Relaxed surfaces of BaSiAgLiTe4 (I-4)

Miller indices refer to the conventional cell with roughly a = 7.5 Å, c = 8.8 Å. A slab's termination, or an adsorbate's site, needn't be the most stable one. Unless it was free, the lattice is the bulk crystal's, which may come from another functional.

A (100) slab (3 Ag, 3 Ba, 3 Li, 3 Si and 12 Te atoms), relaxed in r2SCAN:
24
Lattice="7.5737 0 0 0 8.9614 0 0 0 26.3103" pbc="T T F"
Te 6.335 6.145 7.724
Te 1.478 2.96 7.781
Si 0.061 4.556 9.121
Ba 0.053 0.011 9.431
Li 4.248 5.768 9.498
Ag 3.471 2.797 9.635
Te 6.029 3.155 10.592
Te 1.562 5.874 10.705
Te 5.26 7.489 11.671
Te 2.241 1.419 11.818
Li 0 2.445 13.155
Ba 3.787 4.47 13.155
Ag 0 6.821 13.155
Si 3.787 8.909 13.155
Te 5.333 1.419 14.493
Te 2.314 7.489 14.639
Te 6.012 5.874 15.605
Te 1.545 3.155 15.718
Ag 4.103 2.797 16.675
Li 3.326 5.768 16.813
Ba 7.521 0.011 16.879
Si 7.512 4.556 17.189
Te 6.096 2.96 18.529
Te 1.239 6.145 18.587

A (001) slab (3 Ag, 3 Ba, 3 Li, 3 Si and 12 Te atoms), relaxed in r2SCAN with the first 10 atoms held:
24
Lattice="7.5737 0 0 0 7.5737 0 0 0 29.2422" pbc="T T F"
Ag 3.787 0 12.381
Li 0 3.787 12.381
Te 5.255 2.333 13.187
Te 2.319 5.241 13.187
Ba 0 0 14.621
Si 3.787 3.787 14.621
Te 2.333 2.319 16.055
Te 5.241 5.255 16.055
Li 3.787 0 16.861
Ag 0 3.787 16.861
Te 6.146 1.552 8.645
Te 1.428 6.022 8.645
Ag 0 3.787 8.889
Si 0 0 10.036
Ba 3.787 3.787 10.274
Te 1.461 1.435 11.533
Te 6.113 6.139 11.533
Te 6.141 1.465 17.749
Te 1.433 6.109 17.749
Ba 3.787 3.787 18.984
Si 0 0 19.293
Li 0 3.787 19.844
Te 1.442 1.572 20.596
Te 6.132 6.002 20.596

A (121) slab (4 Ag, 4 Ba, 4 Li, 4 Si and 16 Te atoms), relaxed in r2SCAN with the first 13 atoms held:
32
Lattice="6.9827 0 0 -1.6431 11.6176 0 0 0 27.7764" pbc="T T F"
Ba 5.34 6.68 11.86
Te 3.179 0.035 12.115
Te 1.8 7.572 12.335
Te 0.32 3.66 12.62
Ag 4.723 2.396 12.652
Si 2.464 9.73 13.445
Te 4.969 9.935 13.54
Li 1.848 5.446 14.237
Ba 1.232 1.162 15.029
Te 4.412 6.134 15.283
Te 4.675 2.054 15.504
Ag -1.027 8.495 15.821
Te 1.552 9.759 15.788
Li 4.622 6.154 8.451
Te 0.364 5.564 8.864
Ba 4.327 0.446 8.99
Te 4.472 8.945 8.997
Te 0.719 1.382 9.082
Ag 2.268 7.456 9.551
Si 1.216 3.598 10.226
Te 3.75 3.844 10.221
Li -1.086 10.713 10.916
Te 0.819 4.484 16.61
Si 5.294 4.218 16.674
Li 4.733 0.041 17.569
Ba 2.567 7.175 18.141
Ag 2.274 2.812 18.373
Te 0.526 0.713 18.608
Te -0.928 8.112 18.737
Te 4.512 4.211 19.045
Si 0.099 10.281 19.125
Te 2.343 10.311 19.968

A (110) slab (6 Ag, 6 Ba, 6 Li, 6 Si and 24 Te atoms), relaxed in r2SCAN:
48
Lattice="8.9614 0 0 0 10.7109 0 0 0 31.8663" pbc="T T F"
Te 7.555 10.396 8.403
Te 2.871 5.544 8.496
Ag 6.98 2.183 8.965
Li 3.42 3.038 8.97
Te 1.31 2.063 10.438
Te 5.959 7.375 10.447
Si 8.927 10.615 10.501
Si 4.25 5.56 10.551
Te 1.506 8.666 10.591
Ba 0.019 5.443 10.659
Ba 4.539 10.516 10.726
Te 5.559 3.355 10.836
Te 7.535 0.056 12.619
Te 2.933 5.477 12.701
Ag 2.112 2.701 13.08
Ag 6.613 8.057 13.106
Li 2.062 8.133 13.3
Li 6.74 2.69 13.398
Te 2.996 0.045 13.875
Te 7.478 5.393 13.876
Te 1.39 3.281 15.844
Te 5.88 8.646 15.847
Si 4.44 0 15.933
Ba 8.913 0 15.933
Ba 4.43 5.355 15.933
Si 8.927 5.355 15.933
Te 5.88 2.065 16.019
Te 1.39 7.429 16.022
Te 7.478 5.318 17.99
Te 2.996 10.666 17.991
Li 6.74 8.021 18.468
Li 2.062 2.578 18.566
Ag 6.613 2.654 18.76
Ag 2.112 8.009 18.786
Te 2.933 5.234 19.166
Te 7.535 10.655 19.247
Te 5.559 7.356 21.031
Ba 4.539 0.194 21.14
Ba 0.019 5.268 21.207
Te 1.506 2.045 21.275
Si 4.25 5.151 21.315
Si 8.927 0.096 21.365
Te 5.959 3.336 21.419
Te 1.31 8.648 21.428
Li 3.42 7.673 22.896
Ag 6.98 8.528 22.901
Te 2.871 5.167 23.371
Te 7.555 0.315 23.463
